Relaxed structures: P4/mmm NbRu(101) on I41md NbAs(001)

5 cells of NbRu(101) on 6 of NbAs(001), with [12-1] along [2-10]; the film is strained by +1.7% and +1.6% in the plane and −2.1% along its normal. The learned potential PET-MAD placed the film on the substrate, for up to three pairs of terminations. DFT then relaxed up to 6 Å on each side of the interface, with the rest of the substrate held and the rest of the film rigid, and the same atoms of each slab alone.

The strained slab of P4/mmm NbRu(101) alone (30 Nb and 30 Ru atoms), relaxed in r2SCAN+rVV10:
60
Lattice="3.4535 6.9071 0 -6.9071 6.9071 0 0 0 25.6" pbc="T T F"
Nb 1.177 2.48 7.185
Nb -0.914 6.624 7.227
Nb 1.818 8.045 7.167
Nb -3.629 5.194 7.277
Nb -2.933 10.741 7.296
Ru 1.5 5.195 7.414
Ru -6.048 6.596 7.409
Ru -1.249 3.784 7.465
Ru -3.293 8.064 7.483
Ru -0.548 9.407 7.56
Ru -0.159 1.703 9.3
Ru 0.526 7.199 9.335
Ru -2.221 5.849 9.359
Nb 2.878 5.993 9.384
Nb -4.642 7.394 9.434
Nb 0.087 4.498 9.489
Ru -4.361 10.146 9.466
Ru -1.579 11.528 9.499
Nb -1.898 8.655 9.647
Nb -2.623 3.051 9.664
Ru 1.468 5.326 11.604
Ru -6.108 6.746 11.579
Nb 0.85 2.598 11.712
Nb -3.625 5.715 11.667
Nb -0.872 7.016 11.689
Nb 1.745 8.185 11.731
Nb -3.122 11.092 11.713
Ru -1.399 4.239 11.822
Ru -3.505 8.464 11.817
Ru -0.764 9.912 11.869
Ru -0.436 2.362 13.939
Nb -2.854 3.744 13.939
Nb -0.091 5.125 13.939
Ru -2.509 6.507 13.939
Nb 2.672 6.507 13.939
Nb -4.926 7.888 13.939
Ru 0.254 7.888 13.939
Nb -2.163 9.27 13.939
Ru -4.581 10.651 13.939
Ru -1.818 12.032 13.939
Nb 0.929 3.096 16.162
Ru -1.492 4.483 16.212
Nb -3.905 5.859 16.162
Ru 1.271 5.864 16.212
Ru -6.327 7.246 16.212
Nb -1.143 7.24 16.162
Ru -3.564 8.627 16.212
Nb 1.62 8.622 16.162
Ru -0.801 10.008 16.212
Nb -3.215 11.385 16.162
Ru -0.457 2.416 18.189
Ru -2.529 6.56 18.189
Ru 0.234 7.942 18.189
Ru -4.601 10.705 18.189
Ru -1.838 12.086 18.189
Nb -2.867 3.788 18.397
Nb -0.104 5.17 18.397
Nb 2.658 6.551 18.397
Nb -4.939 7.933 18.397
Nb -2.177 9.314 18.397
